Relaxed structures: amorphous SiO2/HfO2 with an oxide layer of 75% Sc and 25% Na

Each slab has the added oxide between SiO2 below and HfO2 above. Learned potentials melted, quenched and relaxed it. DFT then relaxed only its middle, for up to 12 steps.

A slab (Hf24Na2O106Sc6Si24), relaxed in r2SCAN:
162
Lattice="10.5 0 0 0 10.5 0 0 0 29" pbc="T T F"
O 1.267 0.123 5.446
O 6.557 0.323 5.64
O 2.345 2.781 5.617
O 0.49 7.967 5.55
O 9.202 10.196 5.686
O 3.813 0.568 5.758
O 9.549 5.747 5.938
O 5.148 8.707 6.047
Si 0.176 9.542 6.018
Si 2.338 1.19 6.075
O 1.743 5.409 6.103
O 7.135 4.186 6.264
O 4.388 4.452 6.331
Si 0.481 6.482 6.336
Si 5.132 10.328 6.303
O 7.004 6.656 6.359
Si 2.765 4.144 6.473
Si 8.097 5.47 6.639
Si 7.849 10.387 6.571
Si 6.256 7.944 6.978
Si 5.749 4.013 7.154
O 7.51 8.94 7.242
O 0.181 9.492 7.632
O 1.971 1.234 7.659
O 5.652 2.505 7.708
O 7.8 0.941 7.832
O 5.297 0.058 7.929
O 0.517 6.892 7.91
O 2.685 3.723 8.043
O 8.501 5.274 8.214
O 5.387 7.601 8.308
Si 6.307 1.23 8.48
O 5.978 4.854 8.545
Si 0.326 8.301 8.7
Si 2.272 2.344 8.788
Si 7.367 5.225 9.384
O 0.902 2.542 9.619
O 9.594 8.051 9.729
O 1.603 8.707 9.652
O 3.443 1.996 9.9
Si 5.791 7.622 9.854
O 7.08 6.675 10.04
O 6.536 1.138 10.064
O 6.049 9.095 10.397
O 7.828 4.203 10.51
O 4.54 6.98 10.628
Sc 9.897 3.471 10.657
Na 4.724 4.207 11.022
O 8.45 9.911 11.04
Si 6.904 10.324 10.986
O 1.791 0.389 11.239
O 0.621 4.893 11.238
Si 1.63 9.283 11.176
Si 9.314 8.55 11.264
Si 2.815 1.64 11.384
O 0.242 8.955 11.901
Si 3.75 7.153 12.017
O 2.795 8.486 12.022
O 2.409 3.065 12.075
O 3.076 5.676 12.088
O 3.924 0.949 12.336
O 9.13 2.895 12.3
Si 1.781 4.621 12.284
O 8.65 7.483 12.282
O 6.435 0.129 12.476
O 5.849 2.678 12.542
Si 5.375 1.223 13.037
Hf 7.5 3.764 13.001
O 6.194 5.366 13.159
O 4.745 7.555 13.256
O 1.437 4.852 13.806
Si 8.706 7.17 13.913
O 9.077 5.54 14.155
Si 5.791 6.553 14.166
O 5.118 0.676 14.537
O 7.166 7.391 14.458
Sc 3.594 9.387 14.545
O 9.809 8.053 14.618
O 7.345 3.009 14.751
Na 1.707 1.997 14.911
O 10.314 3.277 15.011
O 1.935 10.136 15.002
O 2.678 7.609 15.237
Si 10.082 4.865 15.35
Sc 2.598 5.423 15.308
O 4.879 6.266 15.474
O 8.373 0.468 15.723
O 3.213 3.589 15.699
Sc 0.867 8.527 15.724
Hf 8.765 2.425 15.976
O 0.705 5.81 16.032
Sc 6.337 0.345 16.173
O 4.542 9.41 16.41
O 9.068 4.543 16.653
Sc 3.881 7.437 16.964
O 4.789 1.647 17.382
O 10.219 9.004 17.401
O 7.164 9.368 17.382
O 9.985 1.703 17.5
O 7.342 1.767 17.499
O 2.201 1.695 17.607
Hf 3.506 3.3 17.584
O 2.981 5.462 17.584
O 2.32 8.794 17.588
O 6.945 5.417 17.684
Hf 8.917 10.478 17.835
Hf 3.465 0.051 17.892
Hf 8.778 5.172 18.547
O 5.005 7.379 18.674
O 10.274 6.587 18.8
O 5.038 3.679 18.95
O 10.391 3.894 19.006
Hf 1.399 5.422 19.047
Hf 0.75 1.946 19.065
Hf 6.199 1.953 19.066
Hf 0.936 8.798 19.085
Hf 6.373 8.85 19.114
O 5.062 10.437 19.142
Hf 5.839 5.564 19.171
O 10.318 0.081 19.395
O 2.341 3.532 19.458
O 7.627 0.099 19.578
O 7.599 3.686 19.589
O 7.498 7.015 19.606
O 2.32 10.477 19.565
O 2.213 7.163 19.652
O 1.14 1.849 21.211
O 6.386 1.855 21.216
O 6.383 5.349 21.201
O 1.131 5.353 21.215
O 1.133 8.844 21.217
O 6.386 8.845 21.21
O 3.664 1.847 21.41
O 8.912 1.851 21.405
O 3.657 5.349 21.403
O 8.91 5.351 21.414
O 3.661 8.847 21.404
O 8.912 8.852 21.418
Hf 2.549 0.097 21.696
Hf 7.8 0.101 21.7
Hf 2.547 3.598 21.694
Hf 7.796 3.602 21.695
Hf 2.543 7.098 21.698
Hf 7.798 7.1 21.695
Hf 5.132 1.848 22.799
Hf 10.383 1.851 22.794
Hf 5.134 5.348 22.786
Hf 10.382 5.35 22.802
Hf 5.132 8.846 22.792
Hf 10.384 8.85 22.804
O 1.177 0.1 23.167
O 3.986 0.096 23.223
O 6.425 0.098 23.168
O 9.237 0.107 23.228
O 1.176 3.602 23.167
O 3.985 3.6 23.22
O 6.426 3.605 23.167
O 9.235 3.599 23.224
O 1.175 7.101 23.177
O 3.985 7.098 23.219
O 6.425 7.095 23.163
O 9.234 7.101 23.229

A slab (Hf24Na2O106Sc6Si24), relaxed in r2SCAN:
162
Lattice="10.5 0 0 0 10.5 0 0 0 29" pbc="T T F"
O 7.506 3.908 5.327
O 5.923 6.235 5.517
O 10.264 2.8 5.605
Si 8.931 3.667 6.113
Si 6.281 4.722 6.088
O 3.517 6.931 6.146
O 1.143 0.468 6.235
O 2.437 2.69 6.241
O 4.933 3.802 6.16
O 5.306 8.948 6.159
O 9.44 5.187 6.423
Si 5.055 7.336 6.383
O 4.754 1.205 6.453
Si 0.943 2.064 6.52
O 1.452 8.335 6.641
Si 3.985 2.627 6.79
O 1.377 5.684 6.966
Si 2.263 7.018 7.149
Si 4.836 10.209 7.117
Si 1.723 9.815 7.22
O 8.547 2.899 7.496
O 3.308 9.922 7.545
O 6.855 5.044 7.578
Si 10.419 5.594 7.645
O 5.298 7.05 7.97
O 0.447 2.175 8.09
O 3.798 2.827 8.394
O 10.167 6.987 8.421
O 5.816 10.239 8.423
Si 6.586 6.3 8.562
O 7.691 7.498 8.627
O 1.031 9.946 8.641
Si 9.658 3 8.675
O 2.628 7.058 8.73
O 10.247 4.505 8.827
Si 9.075 7.509 9.463
O 8.937 2.281 9.898
Si 4.267 2.655 9.942
Si 5.065 10.297 9.908
O 9.605 8.903 10.034
O 6.549 5.691 10.081
Si 3.127 7.735 10.115
O 4.268 8.888 10.123
Si 0.581 9.568 10.138
O 4.022 1.023 10.155
O 5.815 2.87 10.361
O 3.314 3.759 10.678
O 8.917 6.545 10.749
O 1.713 8.45 10.754
O 6.329 0.052 10.913
Sc 7.465 2.124 11.057
O 3.621 6.518 11.06
O 0.373 0.248 11.187
Si 7.678 5.665 11.256
O 8.29 4.184 11.598
Si 3.014 5.048 11.64
O 1.517 5.479 11.97
O 8.332 0.453 12.301
O 10.002 2.368 12.394
Si 10.024 0.729 12.517
O 7.033 8.623 12.499
Si 6.842 10.199 12.461
O 7.13 6.082 12.69
Sc 1.533 7.344 12.758
Si 9.037 3.549 12.926
O 3.793 4.692 13.025
O 5.805 0.383 13.45
O 9.841 4.669 13.637
Si 6.818 7.439 13.599
O 7.789 2.902 13.686
O 0.186 0.173 13.813
Na 5.964 4.449 13.87
O 2.779 8.275 13.906
O 5.321 7.238 14.037
O 0.187 7.825 13.989
O 1.716 3.894 14.59
Si 3.305 4.263 14.555
O 4.216 2.952 14.828
O 7.811 7.631 14.81
Si 0.224 4.343 14.954
Sc 1.41 9.487 14.971
Hf 4.738 0.978 15.155
O 2.878 0.372 15.526
O 3.54 5.561 15.471
Hf 4.054 7.608 15.521
Sc 9.56 7.454 15.569
O 9.953 3.231 15.825
O 6.641 1.318 15.941
O 6.836 4.436 15.858
O 0.036 5.655 15.858
Hf 7.912 2.825 15.957
O 5.048 9.533 16.082
O 10.287 9.176 16.282
O 2.522 8.494 16.55
O 4.616 1.236 17.437
O 5.045 6.789 17.383
O 8.673 1.241 17.484
O 8.626 6.476 17.522
Sc 6.621 5.312 17.618
Hf 3.319 10.07 17.602
Sc 6.517 10.461 17.577
Na 3.427 4.996 17.712
O 1.394 0.52 17.846
O 8.18 3.806 17.937
Hf 10.104 5 17.878
O 1.367 5.862 17.942
Hf 9.98 10.162 17.924
O 8.062 9.244 18.252
O 5.517 4.009 18.562
O 5.208 9.425 18.674
O 2.925 3.198 18.782
O 10.453 3.324 18.976
Hf 4.725 2.33 19.141
O 2.922 8.645 19.063
O 10.391 8.581 19.124
Hf 1.509 1.994 19.247
Hf 8.547 2.277 19.204
Hf 4.774 7.58 19.236
Hf 8.525 7.567 19.218
Hf 1.511 7.278 19.259
O 6.698 1.331 19.489
O 6.694 6.594 19.59
O 10.051 0.892 19.734
O 10.017 6.089 19.704
O 3.212 0.858 19.756
O 3.259 6.238 19.776
O 1.417 7.402 21.349
O 4.915 7.406 21.348
O 1.418 2.154 21.365
O 4.919 2.158 21.365
O 8.419 2.153 21.366
O 8.421 7.402 21.352
O 1.418 4.872 21.549
O 8.422 4.872 21.547
O 4.92 4.877 21.552
O 1.417 10.127 21.556
O 4.919 10.13 21.559
O 8.417 10.127 21.556
Hf 3.168 0.741 21.847
Hf 6.669 0.742 21.849
Hf 10.168 0.741 21.847
Hf 3.168 5.988 21.83
Hf 6.671 5.988 21.828
Hf 10.17 5.989 21.831
Hf 1.419 3.404 22.947
Hf 4.92 3.406 22.946
Hf 8.421 3.406 22.946
Hf 1.417 8.648 22.938
Hf 4.917 8.649 22.938
Hf 8.418 8.65 22.939
O 3.169 2.107 23.322
O 6.669 2.109 23.324
O 10.171 2.107 23.323
O 3.166 7.351 23.306
O 6.666 7.354 23.302
O 10.171 7.353 23.307
O 3.167 4.549 23.363
O 6.672 4.551 23.361
O 10.168 4.551 23.365
O 3.166 9.792 23.367
O 6.669 9.794 23.371
O 10.166 9.794 23.369

A slab (Hf24Na2O106Sc6Si24), relaxed in r2SCAN:
162
Lattice="10.5 0 0 0 10.5 0 0 0 29" pbc="T T F"
O 0.204 5.249 5.462
O 2.096 7.242 5.596
O 9.776 2.42 5.717
O 10 7.893 5.818
O 7.37 8.236 5.801
O 7.091 1.838 5.863
O 4.869 7.239 5.931
O 8.949 10.359 5.926
Si 0.604 6.722 6.083
Si 8.625 1.405 6.349
Si 10.411 3.842 6.299
Si 3.409 7.758 6.44
Si 8.78 8.806 6.399
O 4.255 3.054 6.467
O 3.461 9.398 6.465
Si 6.324 7.329 6.653
Si 5.748 2.313 6.75
O 7.015 5.874 6.842
O 1.421 3.504 6.882
O 9.135 4.276 7.212
O 5.224 0.851 7.271
Si 2.862 2.906 7.389
Si 3.783 0.12 7.496
O 2.651 1.291 7.458
O 6.499 3.457 7.622
Si 7.624 4.631 7.666
O 0.657 6.54 7.7
O 3.221 7.095 7.918
O 8.755 1.414 7.992
O 8.639 8.682 8.048
O 6.136 8.044 8.117
Si 1.826 6.92 8.742
O 3.176 3.6 8.847
Si 7.291 8.768 9.007
O 3.758 9.966 8.957
O 7.843 4.937 9.23
O 7.026 10.352 9.255
Si 8 1.118 9.39
O 1.772 8.279 9.668
O 1.881 5.698 9.818
O 7.122 2.404 9.858
Si 2.788 4.397 10.178
Si 2.819 9.48 10.177
Si 7.707 3.819 10.44
O 7.53 8.07 10.423
O 9.119 0.843 10.499
O 1.946 0.217 10.763
O 4.072 5.044 10.966
O 2.032 3.374 11.187
O 9.084 3.383 11.191
O 3.801 8.856 11.3
O 6.592 4.392 11.481
Si 9.18 1.824 11.815
Na 2.168 6.995 11.838
Si 5.079 4.308 12.05
Si 7.427 8.104 12.039
Si 1.391 0.405 12.303
O 4.352 2.865 12.256
O 0.142 1.427 12.406
O 5.875 7.735 12.467
Si 2.749 2.934 12.59
O 8.229 6.896 12.736
O 7.984 1.624 12.822
Si 4.533 8.649 12.777
O 7.904 9.41 12.835
O 1.402 9.478 12.962
O 2.508 1.393 13.117
O 5.18 4.906 13.535
O 5.007 10.032 13.495
O 0.95 6.416 13.577
O 2.382 4.059 13.667
O 3.579 7.738 13.66
Hf 7.043 5.738 13.982
Sc 7.004 0.464 14.064
O 8.151 4.203 14.096
Si 1.354 5.123 14.426
Sc 1.681 8.209 14.522
Sc 8.887 8.415 14.535
O 5.603 1.769 14.838
Sc 3.835 0.717 14.867
O 0.129 4.155 14.899
Si 9.121 3.718 15.29
O 8.129 6.723 15.341
O 0.059 8.824 15.256
O 7.674 9.67 15.532
O 8.71 2.18 15.577
Sc 5.034 3.543 15.602
O 2.233 5.777 15.647
Na 4.589 7.32 15.729
O 6.065 5.475 15.829
O 3.022 9.526 15.811
O 3.38 2.344 15.977
O 8.695 4.326 16.789
Hf 7.612 6.116 17.223
O 6.158 3.374 17.294
Hf 7.9 2.179 17.433
O 6.318 7.84 17.382
O 9.109 0.513 17.498
O 6.494 0.626 17.515
O 1.023 4.088 17.549
O 1.083 7.626 17.532
O 8.858 7.709 17.473
Hf 7.825 9.449 17.639
O 1.5 0.606 17.662
Hf 2.174 5.816 17.653
Hf 2.357 9.241 17.718
Sc 2.39 2.526 17.779
O 3.654 4.468 17.938
O 3.594 7.28 17.928
O 4.044 9.603 18.768
Hf 10.455 0.611 19.019
O 4.005 2.144 18.961
O 9.174 2.497 18.964
Hf 5.232 3.878 18.997
O 9.066 5.781 18.998
Hf 10.193 7.616 19.037
Hf 5.207 7.76 18.993
Hf 5.304 0.648 19.109
Hf 10.277 4.153 19.1
O 6.126 5.82 19.196
O 9.214 9.376 19.299
O 1.194 5.855 19.519
O 1.226 9.324 19.519
O 6.51 9.352 19.511
O 6.542 2.329 19.579
O 1.166 2.382 19.56
O 0.051 0.595 21.17
O 5.299 0.594 21.171
O 0.05 4.093 21.167
O 5.299 4.094 21.173
O 0.049 7.6 21.169
O 5.3 7.593 21.169
O 2.579 0.598 21.364
O 7.829 0.592 21.37
O 2.578 4.097 21.366
O 7.826 4.091 21.366
O 2.577 7.599 21.361
O 7.827 7.595 21.368
Hf 1.464 5.849 21.65
Hf 1.464 2.347 21.652
Hf 6.713 2.341 21.656
Hf 6.714 5.843 21.654
Hf 1.461 9.348 21.65
Hf 6.713 9.344 21.655
Hf 4.047 0.595 22.756
Hf 9.301 0.593 22.758
Hf 4.05 4.096 22.757
Hf 9.301 4.092 22.753
Hf 4.047 7.597 22.753
Hf 9.3 7.596 22.756
O 0.095 2.347 23.126
O 5.344 2.344 23.129
O 0.096 5.848 23.123
O 5.346 5.848 23.129
O 0.091 9.348 23.125
O 5.338 9.344 23.123
O 2.902 2.348 23.181
O 8.154 2.344 23.183
O 2.904 5.849 23.177
O 8.156 5.843 23.178
O 2.897 9.348 23.18
O 8.149 9.344 23.188

A slab (Hf24Na2O106Sc6Si24), relaxed in r2SCAN:
162
Lattice="10.5 0 0 0 10.5 0 0 0 28" pbc="T T F"
O 7.592 0.254 5.049
O 5.003 0.852 5.04
O 8.409 8.034 5.054
O 2.281 0.068 5.326
O 10.147 10.115 5.275
O 7.334 5.437 5.426
O 4.732 4.597 5.489
O 6.743 2.852 5.595
Si 8.635 9.6 5.577
Si 6.46 1.243 5.709
Si 3.574 0.929 5.838
O 3.147 2.494 5.793
O 2.041 4.934 5.763
O 9.927 5.965 5.859
Si 8.407 6.592 5.885
Si 6.264 4.363 6.044
Si 3.355 4.049 6.177
Si 0.918 10.482 6.224
Si 0.693 5.272 6.63
O 0.814 1.424 6.946
O 8.428 9.501 7.186
O 3.861 0.274 7.313
O 6.341 0.931 7.302
O 0.218 3.897 7.295
O 7.872 6.981 7.377
O 0.94 9.397 7.428
O 5.873 8.886 7.493
O 6.105 4.55 7.676
O 3.555 4.084 7.803
O 1.153 6.205 7.858
Si 7.405 8.448 7.881
Si 0.314 2.493 8.036
Si 5.293 10.36 7.954
Si 1.251 7.94 8.29
O 9.287 2.164 8.429
Si 4.897 4.13 8.717
O 2.774 8.26 8.859
O 1.232 2.239 9.383
O 4.885 2.745 9.546
O 0.163 8.029 9.49
O 7.473 8.515 9.477
O 5.018 10.053 9.489
O 4.875 5.345 9.78
Si 3.589 9.318 9.823
Si 8.627 2.021 9.966
O 7.334 2.986 9.994
O 2.733 0.12 10.105
O 8.025 0.504 10.229
O 0.271 10.457 10.44
Si 1.476 1.042 10.473
Si 7.679 9.498 10.725
Si 5.948 2.696 10.776
Si 0.027 8.904 10.873
O 4.02 8.403 11.089
O 9.526 2.584 11.235
Si 4.975 5.403 11.398
O 9.006 8.926 11.482
O 5.865 1.472 11.748
O 5.701 3.984 11.832
O 5.889 6.692 11.804
O 6.509 9.254 11.847
O 1.771 1.552 11.981
O 0.902 8.125 11.979
O 3.525 5.514 12.066
Si 5.316 8.185 12.152
Sc 2.697 7.254 12.573
Si 9.483 3.375 12.73
O 9.732 4.964 12.682
O 10.379 0.143 13.221
Si 0.949 1.302 13.386
Sc 6.002 2.305 13.549
O 4.412 8.136 13.479
O 0.271 2.779 13.635
O 8.176 2.89 13.556
Sc 10.241 6.695 13.556
Na 2.43 4.227 13.668
Sc 8.629 9.955 13.888
O 1.676 6.574 14.001
O 8.406 7.991 14.053
O 4.074 2.425 14.185
O 7.014 0.649 14.305
O 1.968 1.003 14.649
Na 2.939 8.693 15.234
Si 3.437 1.434 15.27
O 6.359 3.24 15.445
Sc 7.967 1.91 15.482
O 9.906 6.5 15.5
O 4.213 0.069 15.668
O 9.284 0.09 15.687
Sc 8.047 7.196 15.775
O 3.514 2.217 16.767
O 6.816 5.686 16.889
O 6.53 8.45 16.979
O 1.164 8.602 17.046
Hf 5.342 3.394 17.115
O 6.27 1.424 17.219
O 8.916 2.071 17.243
O 1.312 4.926 17.195
O 4.187 5.13 17.199
O 9.113 8.296 17.188
O 3.979 8.382 17.25
O 0.967 1.571 17.269
Hf 5.309 10.107 17.344
Hf 10.439 10.256 17.32
O 9.31 4.99 17.389
Hf 0.099 6.694 17.433
Hf 5.296 6.821 17.66
Hf 0.029 3.359 17.753
O 6.708 3.48 18.642
Hf 2.568 1.602 18.682
Hf 2.73 4.999 18.7
Hf 7.894 5.154 18.744
Hf 2.548 8.582 18.696
Hf 7.707 1.607 18.765
Hf 7.886 8.558 18.776
O 1.578 6.802 18.869
O 6.734 10.215 18.927
O 1.512 10.305 18.919
O 4.041 10.446 18.928
O 9.254 10.353 19.003
O 1.485 3.302 19.141
O 4.022 3.251 19.099
O 6.712 6.882 19.131
O 4.038 6.744 19.24
O 9.326 6.817 19.192
O 9.207 3.331 19.308
O 2.892 1.571 20.833
O 8.14 1.574 20.844
O 2.889 5.075 20.837
O 8.136 5.077 20.85
O 2.887 8.566 20.833
O 8.135 8.57 20.846
O 0.168 1.572 21.038
O 5.421 1.57 21.034
O 0.165 5.072 21.038
O 5.419 5.07 21.031
O 0.164 8.568 21.042
O 5.416 8.568 21.039
Hf 4.305 3.32 21.316
Hf 9.553 3.321 21.331
Hf 4.302 6.818 21.319
Hf 9.549 6.82 21.332
Hf 4.307 10.319 21.316
Hf 9.555 10.32 21.328
Hf 1.645 1.568 22.421
Hf 6.89 1.569 22.428
Hf 1.64 5.069 22.424
Hf 6.885 5.069 22.431
Hf 1.644 8.566 22.423
Hf 6.889 8.568 22.431
O 2.938 3.315 22.79
O 5.742 3.322 22.847
O 8.185 3.317 22.805
O 2.938 6.822 22.797
O 8.185 6.824 22.811
O 2.938 10.316 22.787
O 8.185 10.322 22.799
O 0.497 3.322 22.852
O 0.496 6.817 22.855
O 5.742 6.816 22.85
O 0.498 10.32 22.85
O 5.743 10.321 22.85

A slab (Hf24Na2O106Sc6Si24), relaxed in r2SCAN:
162
Lattice="10.5 0 0 0 10.5 0 0 0 29" pbc="T T F"
O 1.678 7.81 5.355
O 2.26 10.498 5.588
O 1.025 2.388 5.797
O 9.948 6.637 5.82
O 1.518 5.007 5.853
O 4.038 8.484 6.007
O 7.526 5.428 6.126
Si 1.042 6.544 6.136
Si 2.509 8.99 6.113
Si 2.102 1.363 6.463
O 3.497 2.172 6.453
O 5.747 3.474 6.527
O 9.637 4.157 6.546
O 5.216 6.1 6.487
O 5.687 0.768 6.613
Si 0.705 3.779 6.572
Si 9.001 5.64 6.674
Si 6.244 4.941 6.973
Si 4.938 7.596 7.015
Si 4.978 2.168 7.067
O 6.199 8.6 7.287
O 1.365 6.654 7.735
O 2.074 9.091 7.665
Si 6.011 10.142 7.754
O 1.629 1.094 8.011
O 0.963 3.523 8.174
O 8.922 6.267 8.166
O 7.383 0.137 8.422
O 4.189 7.248 8.383
O 9.574 1.588 8.471
O 6.573 4.87 8.58
O 4.911 2.234 8.71
Si 1.471 7.997 8.661
Si 0.591 2.062 8.815
O 4.709 10.22 8.78
O 10.448 8.305 9.088
Si 8.236 1.189 9.29
Si 9.505 7.047 9.447
O 7.485 2.593 9.527
Si 4.551 1.01 9.702
Si 6.984 4.06 9.943
Si 3.897 7.331 10
O 2.343 7.789 9.999
O 10.368 5.982 10.35
O 0.599 2.155 10.428
O 8.371 7.735 10.382
O 3.193 1.13 10.562
O 8.601 0.462 10.668
O 5.758 0.866 10.76
O 8.187 4.749 10.775
O 4.126 5.962 10.817
O 4.759 8.41 10.873
O 5.798 4.003 11.024
O 3.282 3.603 11.347
Si 9.528 5.239 11.527
Si 4.469 4.649 11.719
Si 3.132 2.103 11.882
Si 0.323 2.42 12.008
Si 8.297 7.805 12.002
O 10.293 3.962 12.194
Si 8.579 0.422 12.274
Si 5.721 0.813 12.348
O 6.758 7.482 12.352
Si 5.338 8.273 12.384
O 9.124 6.482 12.556
O 8.655 9.304 12.604
O 9.832 1.343 12.73
O 1.75 2.064 12.699
O 7.22 1.218 12.81
O 4.387 1.608 12.835
O 5.669 9.796 12.936
O 4.6 4.712 13.318
O 4.465 7.55 13.463
Na 6.542 5.905 14.155
O 2.045 7.581 14.694
O 7.552 3.988 15.053
O 8.243 0.635 15.155
Sc 6.512 9.895 15.229
Sc 4.15 4.093 15.271
O 6.869 8.033 15.265
O 5.063 2.303 15.444
Hf 3.83 7.798 15.359
O 4.436 9.782 15.388
O 1.611 0.357 15.493
O 2.584 2.929 15.635
Sc 7.026 2.221 15.817
Hf 10.173 0.439 15.921
O 9.619 6.214 15.865
O 9.902 8.873 15.907
Hf 3.411 0.973 15.971
O 10.268 2.804 16.085
O 4.428 6.002 16.12
Hf 0.831 7.338 16.191
Hf 8.958 4.355 16.387
Sc 8.241 7.657 16.574
O 6.393 0.532 16.921
O 1.797 5.618 16.86
Hf 1.465 3.633 17.224
O 2.77 8.129 17.245
O 7.727 3.097 17.555
O 7.454 6.056 17.669
O 10.102 0.273 17.825
O 3.473 0.577 17.904
O 3.596 3.903 17.892
O 10.198 4.443 18.041
Sc 3.555 5.947 18.106
O 7.14 8.758 18.082
O 0.177 7.625 18.153
Hf 6.667 0.228 18.812
O 1.649 2.455 18.792
O 4.674 7.576 18.94
Hf 3.362 9.21 18.93
O 5.746 2.145 19.217
Sc 3.524 2.419 19.244
Hf 6.779 3.849 19.18
Hf 10.086 9.27 19.182
Hf 10.219 5.982 19.285
Hf 6.786 7.129 19.261
Na 10.033 2.186 19.366
O 5.401 5.214 19.553
O 8.49 0.022 19.733
O 1.604 5.553 19.707
O 8.774 7.549 19.716
O 1.522 9.774 19.655
O 5.029 10.108 19.711
O 8.427 4.904 19.803
O 3.305 3.642 21.328
O 6.808 3.642 21.329
O 10.308 3.643 21.331
O 3.307 8.892 21.316
O 6.804 8.894 21.317
O 10.308 8.897 21.315
O 3.306 0.918 21.511
O 6.807 0.918 21.515
O 10.307 0.923 21.512
O 3.307 6.166 21.522
O 6.808 6.166 21.52
O 10.307 6.169 21.511
Hf 1.556 5.051 21.811
Hf 5.057 5.052 21.812
Hf 8.558 5.051 21.813
Hf 1.556 10.303 21.798
Hf 5.055 10.302 21.797
Hf 8.557 10.305 21.797
Hf 3.307 2.384 22.907
Hf 6.807 2.384 22.909
Hf 10.307 2.385 22.911
Hf 3.307 7.64 22.904
Hf 6.808 7.641 22.903
Hf 10.308 7.639 22.898
O 1.557 1.235 23.329
O 5.055 1.235 23.327
O 8.557 1.235 23.331
O 1.558 3.678 23.283
O 5.056 3.677 23.282
O 8.556 3.677 23.285
O 1.552 6.49 23.333
O 5.057 6.49 23.336
O 8.561 6.491 23.333
O 1.556 8.93 23.269
O 5.055 8.931 23.27
O 8.553 8.93 23.266

A slab (Hf24Na2O106Sc6Si24), relaxed in r2SCAN:
162
Lattice="10.5 0 0 0 10.5 0 0 0 29" pbc="T T F"
O 5.72 2.302 5.523
O 0.426 2.668 5.458
O 3.056 2.138 5.58
O 8.345 2.953 5.611
O 6.562 4.777 6.089
Si 6.883 3.196 6.218
Si 9.728 3.36 6.319
Si 4.426 1.811 6.371
Si 1.737 2.535 6.414
O 10.031 4.957 6.444
O 4.343 6.039 6.413
O 3.531 8.483 6.492
O 1.696 6.511 6.592
O 4.562 0.267 6.748
Si 3.181 6.99 6.993
Si 5.746 5.693 7.138
O 1.871 3.975 7.183
Si 0.891 5.282 7.284
O 1.403 1.349 7.49
O 6.633 6.939 7.626
Si 4.098 9.515 7.614
O 4.299 2.592 7.795
O 6.863 2.815 7.813
O 9.836 2.84 7.873
O 9.449 0.381 8.348
Si 0.095 1.511 8.446
O 5.412 4.876 8.499
O 5.341 8.984 8.504
Si 5.512 3.273 8.613
O 3.284 7.019 8.628
O 7.892 8.933 8.675
O 0.522 5.616 8.822
Si 6.588 8.017 8.83
O 2.936 9.624 8.766
Si 8.304 10.334 9.324
O 6.927 0.674 9.446
Si 2.635 8.261 9.585
O 1.014 8.064 9.69
O 0.567 1.874 9.926
O 5.533 2.71 10.143
Si 0.372 6.591 10.115
O 6.654 7.201 10.232
Na 4.395 5.999 10.578
O 9.318 6.492 10.642
Si 6.063 1.238 10.705
O 8.938 10.293 10.805
O 3.636 8.284 10.874
O 4.849 0.233 11.06
O 1.561 6.221 11.159
Si 7.801 6.709 11.356
Si 0.667 2.373 11.454
O 0.808 3.955 11.729
O 7.149 1.41 11.922
Si 4.112 9.508 11.92
O 2.06 1.855 12.026
Si 8.637 0.724 12.108
O 7.125 5.472 12.143
O 9.756 1.912 12.155
O 8.029 7.979 12.305
Si 1.814 5.134 12.36
O 2.66 9.954 12.508
O 3.412 5.015 12.59
O 5.017 9.067 13.14
Si 2.41 0.888 13.271
Na 9.22 4.363 13.354
O 8.684 10.239 13.371
Sc 5.473 5.085 13.562
O 0.861 5.595 13.588
Si 8.681 8.631 13.624
O 10.196 8.052 13.859
O 3.805 1.26 13.983
O 1.087 0.736 14.17
Si 0.347 6.693 14.687
O 5.725 3.59 14.76
O 5.91 6.44 14.821
O 7.909 8.211 14.933
Sc 4.584 9.99 14.925
O 9.073 2.801 14.955
O 2.11 2.986 15.375
O 1.542 7.434 15.399
Sc 0.961 9.392 15.407
O 9.688 5.921 15.511
Hf 0.333 2.098 15.679
Sc 4.008 2.571 15.663
Si 6.66 7.559 15.722
O 5.817 0.983 15.8
Sc 7.308 2.539 15.755
O 9.889 0.148 15.896
O 2.763 10.008 15.87
O 5.714 8.803 16.08
O 7.228 6.785 17.076
O 0.138 3.604 17.264
O 7.885 1.442 17.407
O 3.86 1.493 17.385
O 4.328 3.996 17.42
O 7.565 4.062 17.366
O 0.835 1.268 17.542
Hf 9.514 5.274 17.472
O 4.292 6.569 17.541
O 0.727 9.153 17.562
Hf 6.065 0.032 17.672
O 0.804 6.174 17.712
O 7.781 9.403 17.653
Hf 9.494 0.018 17.875
Hf 5.88 5.334 17.912
Sc 2.631 5.437 17.902
Hf 2.497 0.011 17.961
O 4.276 9.541 17.952
O 9.267 6.728 18.912
Hf 4.139 2.647 19.048
O 5.944 1.551 19.055
Hf 0.682 2.674 19.084
Hf 7.761 2.717 19.065
Hf 0.713 7.756 19.077
Hf 4.261 7.918 19.121
Hf 7.678 7.967 19.098
O 9.48 1.494 19.33
O 2.41 4.022 19.389
O 6.031 6.718 19.381
O 2.541 6.787 19.37
O 2.448 1.49 19.451
O 5.97 4.046 19.519
O 9.418 4.061 19.469
O 9.507 9.192 19.541
O 2.365 9.229 19.558
O 6.062 9.277 19.558
O 0.708 2.87 21.2
O 4.21 2.87 21.197
O 7.718 2.868 21.2
O 0.708 8.122 21.189
O 4.209 8.123 21.19
O 7.713 8.117 21.192
O 0.708 0.149 21.384
O 4.212 0.149 21.386
O 7.711 0.145 21.381
O 0.706 5.396 21.392
O 4.207 5.395 21.393
O 7.71 5.395 21.392
Hf 2.456 4.281 21.683
Hf 5.958 4.283 21.684
Hf 9.458 4.278 21.687
Hf 2.458 9.534 21.67
Hf 5.96 9.532 21.674
Hf 9.459 9.528 21.67
Hf 0.708 1.613 22.779
Hf 4.211 1.617 22.779
Hf 7.712 1.61 22.779
Hf 0.707 6.87 22.776
Hf 4.206 6.871 22.776
Hf 7.709 6.868 22.779
O 2.455 8.162 23.142
O 5.955 8.163 23.148
O 9.459 8.16 23.148
O 2.459 0.467 23.198
O 5.963 0.467 23.202
O 9.457 0.462 23.2
O 2.46 2.908 23.154
O 5.958 2.909 23.154
O 9.459 2.905 23.162
O 2.456 5.721 23.206
O 5.958 5.723 23.206
O 9.456 5.719 23.209
